Relaxed structures: F-43m ScAuSn(110) on R-3m RbLuO2(10-11)

3 cells of ScAuSn(110) on 4 of RbLuO2(10-11), with [1-12] along [2-31-1]; the film is strained by +4.4% and −4.7% in the plane and +0.2% along its normal. The learned potential PET-MAD placed the film on the substrate, for up to three pairs of terminations. DFT then relaxed up to 6 Å on each side of the interface, with the rest of the substrate held and the rest of the film rigid, and the same atoms of each slab alone.

The interface (30 Au, 28 Lu, 56 O, 28 Rb, 30 Sc and 30 Sn atoms), relaxed in r2SCAN+rVV10:
202
Lattice="-5.0497 -6.5175 0 8.4161 -6.5175 0 0 0 57.6" pbc="T T F"
Rb 3.364 -8.421 6.993
Rb 1.681 -1.903 6.993
O -1.741 -7.167 8.707
O 4.992 -7.167 8.707
O 1.74 -7.139 8.682
O 0.057 -0.622 8.682
Lu -0.003 -6.204 9.552
Lu 6.73 -6.204 9.552
Lu -3.365 -6.112 9.629
Lu 3.368 -6.112 9.629
O 3.346 -11.332 10.306
O -1.66 -4.83 10.318
O 1.663 -4.814 10.306
O 5.073 -4.83 10.318
Rb 1.675 -9.182 10.614
Rb -0.008 -2.664 10.614
Rb 5.053 -9.168 10.656
Rb 3.37 -2.651 10.656
O -3.368 -6.898 11.598
O 0.004 -6.917 11.566
O 3.365 -6.898 11.598
O 6.737 -6.917 11.566
Lu 3.358 -12.127 12.38
Lu -1.676 -5.611 12.383
Lu 1.675 -5.61 12.38
Lu 5.057 -5.611 12.383
O 1.684 -10.898 13.181
O -3.366 -4.38 13.174
O 0.001 -4.38 13.181
O 3.367 -4.38 13.174
Rb 0 -8.691 13.816
Rb 3.366 -8.691 13.816
Rb -1.683 -2.174 13.816
Rb 1.683 -2.174 13.816
O 3.366 -12.976 14.462
O -1.683 -6.459 14.462
O 1.683 -6.459 14.462
O 5.05 -6.459 14.462
Lu -3.366 -5.215 15.257
Lu 0 -5.215 15.257
Lu 3.366 -5.215 15.257
Lu 6.733 -5.215 15.257
O 3.366 -10.489 16.052
O -1.683 -3.971 16.052
O 1.683 -3.971 16.052
O 5.05 -3.971 16.052
Rb -1.683 -8.256 16.699
Rb 1.683 -8.256 16.699
Rb 5.05 -8.256 16.699
Rb 0 -1.739 16.699
O -3.366 -6.024 17.345
O 0 -6.024 17.345
O 3.366 -6.024 17.345
O 6.733 -6.024 17.345
Lu 3.366 -11.298 18.14
Lu -1.683 -4.78 18.14
Lu 1.683 -4.78 18.14
Lu 5.05 -4.78 18.14
O 1.683 -10.054 18.935
O 5.05 -10.054 18.935
O 0 -3.537 18.935
O 3.366 -3.537 18.935
Rb 0 -7.822 19.581
Rb 3.366 -7.822 19.581
Rb 6.733 -7.822 19.581
Rb 1.683 -1.304 19.581
O 3.366 -12.107 20.228
O -1.683 -5.589 20.228
O 1.683 -5.589 20.228
O 5.05 -5.589 20.228
Lu 1.683 -10.863 21.023
Lu -3.366 -4.346 21.023
Lu 0 -4.346 21.023
Lu 3.366 -4.346 21.023
O 0 -9.619 21.818
O 3.366 -9.619 21.818
O -1.683 -3.102 21.818
O 1.683 -3.102 21.818
Rb -1.683 -7.387 22.464
Rb 1.683 -7.387 22.464
Rb 5.05 -7.387 22.464
Rb 0 -0.869 22.464
O 1.682 -11.701 23.089
O 3.322 -5.161 23.109
O -3.327 -5.148 23.117
O 0.004 -5.12 23.133
Lu 3.387 -10.48 23.862
Lu 5.036 -3.988 23.852
Lu -1.682 -3.896 23.917
Lu 1.671 -3.875 23.902
O 1.66 -9.307 24.698
O 5.029 -9.226 24.792
O 3.406 -2.696 24.758
O 0.004 -2.625 24.778
Rb 0.055 -6.993 25.154
Rb 3.211 -7.02 25.366
Rb 6.783 -6.994 25.587
Rb -3.33 -6.9 25.693
O 3.422 -11.3 25.882
O 4.96 -4.853 25.907
O -1.611 -4.662 26.016
O 1.636 -4.638 25.973
Lu 1.675 -10.285 26.62
Lu 3.393 -3.563 26.724
Lu 5.014 -10.132 26.782
Lu 0.017 -3.4 26.797
O 0.254 -9.02 27.639
O 6.534 -8.809 27.624
O 1.881 -2.264 27.599
O 3.087 -9.01 27.658
Rb -0.584 -6.597 27.973
Rb 4.529 -6.796 28.072
Sc 1.684 -8.621 29.175
Sc 6.463 -8.607 29.605
Sc 2.002 -2.096 29.552
Sn 1.752 -11.781 29.72
Sn 2.072 -5.419 29.653
Sn -2.587 -5.283 29.832
Au 4.375 -3.742 29.799
Au -0.069 -3.827 29.928
Au 3.884 -10.036 29.968
Sn -0.422 -8.54 31.933
Au -2.653 -6.967 32.041
Au 1.85 -6.924 32.001
Au 6.367 -6.868 32.014
Sc 4.17 -5.218 32.008
Sc 3.636 -11.748 32.079
Sn 4.071 -8.418 32.052
Sc -0.338 -5.341 32.105
Sn 0.09 -2.024 32.063
Au 3.829 -10.144 34.304
Sc 1.679 -8.494 34.305
Sc 6.168 -8.494 34.305
Sn -2.428 -5.278 34.304
Sn 2.061 -5.278 34.304
Sn 6.55 -5.278 34.304
Au -0.098 -3.627 34.304
Au 4.39 -3.627 34.304
Sc 2.24 -1.976 34.305
Sc 3.643 -11.753 36.591
Sn -0.464 -8.537 36.59
Sn 4.025 -8.537 36.59
Au -2.623 -6.886 36.59
Au 1.865 -6.886 36.59
Au 6.354 -6.886 36.59
Sc -0.285 -5.235 36.591
Sc 4.204 -5.235 36.591
Sn 0.097 -2.019 36.59
Au 3.829 -10.144 38.876
Sc 1.679 -8.494 38.877
Sc 6.168 -8.494 38.877
Sn -2.428 -5.278 38.876
Sn 2.061 -5.278 38.876
Sn 6.55 -5.278 38.876
Au -0.098 -3.627 38.876
Au 4.39 -3.627 38.876
Sc 2.24 -1.976 38.877
Sc 3.643 -11.753 41.163
Sn -0.464 -8.537 41.162
Sn 4.025 -8.537 41.162
Au -2.623 -6.886 41.162
Au 1.865 -6.886 41.162
Au 6.354 -6.886 41.162
Sc -0.285 -5.235 41.163
Sc 4.204 -5.235 41.163
Sn 0.097 -2.019 41.162
Au 3.829 -10.144 43.448
Sc 1.679 -8.494 43.448
Sc 6.168 -8.494 43.448
Sn -2.428 -5.278 43.448
Sn 2.061 -5.278 43.448
Sn 6.55 -5.278 43.448
Au -0.098 -3.627 43.448
Au 4.39 -3.627 43.448
Sc 2.24 -1.976 43.448
Sc 3.643 -11.753 45.734
Sn -0.464 -8.537 45.734
Sn 4.025 -8.537 45.734
Au -2.623 -6.886 45.734
Au 1.865 -6.886 45.734
Au 6.354 -6.886 45.734
Sc -0.285 -5.235 45.734
Sc 4.204 -5.235 45.734
Sn 0.097 -2.019 45.734
Au 3.841 -10.103 48.019
Sc 1.658 -8.498 48.027
Sc 6.147 -8.498 48.027
Sn -2.398 -5.255 48.026
Sn 2.091 -5.255 48.026
Sn 6.58 -5.255 48.026
Au -0.087 -3.586 48.019
Au 4.402 -3.586 48.019
Sc 2.22 -1.981 48.027
Sc 3.731 -11.825 50.202
Au -2.51 -7.018 50.248
Au 1.978 -7.018 50.248
Au 6.467 -7.018 50.248
Sc -0.196 -5.308 50.202
Sc 4.292 -5.308 50.202
Sn -0.327 -8.699 50.574
Sn 4.162 -8.699 50.574
Sn 0.234 -2.181 50.574

The strained slab of F-43m ScAuSn(110) alone (30 Au, 30 Sc and 30 Sn atoms), relaxed in r2SCAN+rVV10:
90
Lattice="-5.0497 -6.5175 0 8.4161 -6.5175 0 0 0 34.56" pbc="T T F"
Sn -2.251 -5.472 6.723
Sn 2.237 -5.472 6.723
Sn 6.726 -5.472 6.723
Au 4.027 -10.279 7.13
Sc 1.831 -8.58 7.094
Sc 6.319 -8.58 7.094
Au 0.099 -3.762 7.13
Au 4.588 -3.762 7.13
Sc 2.392 -2.063 7.094
Sc 3.585 -11.761 9.296
Sn -0.446 -8.511 9.275
Sn 4.043 -8.511 9.275
Au -2.636 -6.878 9.28
Au 1.853 -6.878 9.28
Au 6.341 -6.878 9.28
Sc -0.343 -5.243 9.296
Sc 4.146 -5.243 9.296
Sn 0.116 -1.993 9.275
Au 3.808 -10.129 11.565
Sc 1.658 -8.479 11.566
Sc 6.147 -8.479 11.566
Sn -2.449 -5.263 11.565
Sn 2.04 -5.263 11.565
Sn 6.529 -5.263 11.565
Au -0.119 -3.611 11.565
Au 4.369 -3.611 11.565
Sc 2.219 -1.961 11.566
Sc 3.622 -11.737 13.852
Sn -0.485 -8.521 13.851
Sn 4.004 -8.521 13.851
Au -2.644 -6.87 13.851
Au 1.844 -6.87 13.851
Au 6.333 -6.87 13.851
Sc -0.306 -5.22 13.852
Sc 4.183 -5.22 13.852
Sn 0.076 -2.004 13.851
Au 3.808 -10.129 16.137
Sc 1.658 -8.479 16.138
Sc 6.147 -8.479 16.138
Sn -2.449 -5.263 16.137
Sn 2.04 -5.263 16.137
Sn 6.529 -5.263 16.137
Au -0.119 -3.611 16.137
Au 4.369 -3.611 16.137
Sc 2.219 -1.961 16.138
Sc 3.622 -11.737 18.424
Sn -0.485 -8.521 18.423
Sn 4.004 -8.521 18.423
Au -2.644 -6.87 18.423
Au 1.844 -6.87 18.423
Au 6.333 -6.87 18.423
Sc -0.306 -5.22 18.424
Sc 4.183 -5.22 18.424
Sn 0.076 -2.004 18.423
Au 3.808 -10.129 20.709
Sc 1.658 -8.479 20.71
Sc 6.147 -8.479 20.71
Sn -2.449 -5.263 20.709
Sn 2.04 -5.263 20.709
Sn 6.529 -5.263 20.709
Au -0.119 -3.611 20.709
Au 4.369 -3.611 20.709
Sc 2.219 -1.961 20.71
Sc 3.622 -11.737 22.996
Sn -0.485 -8.521 22.995
Sn 4.004 -8.521 22.995
Au -2.644 -6.87 22.995
Au 1.844 -6.87 22.995
Au 6.333 -6.87 22.995
Sc -0.306 -5.22 22.996
Sc 4.183 -5.22 22.996
Sn 0.076 -2.004 22.995
Au 3.82 -10.088 25.28
Sc 1.637 -8.483 25.288
Sc 6.126 -8.483 25.288
Sn -2.419 -5.24 25.287
Sn 2.07 -5.24 25.287
Sn 6.559 -5.24 25.287
Au -0.108 -3.57 25.28
Au 4.381 -3.57 25.28
Sc 2.199 -1.965 25.288
Sc 3.71 -11.81 27.464
Au -2.531 -7.003 27.51
Au 1.957 -7.003 27.51
Au 6.446 -7.003 27.51
Sc -0.217 -5.292 27.464
Sc 4.271 -5.292 27.464
Sn -0.348 -8.684 27.836
Sn 4.141 -8.684 27.836
Sn 0.213 -2.166 27.836
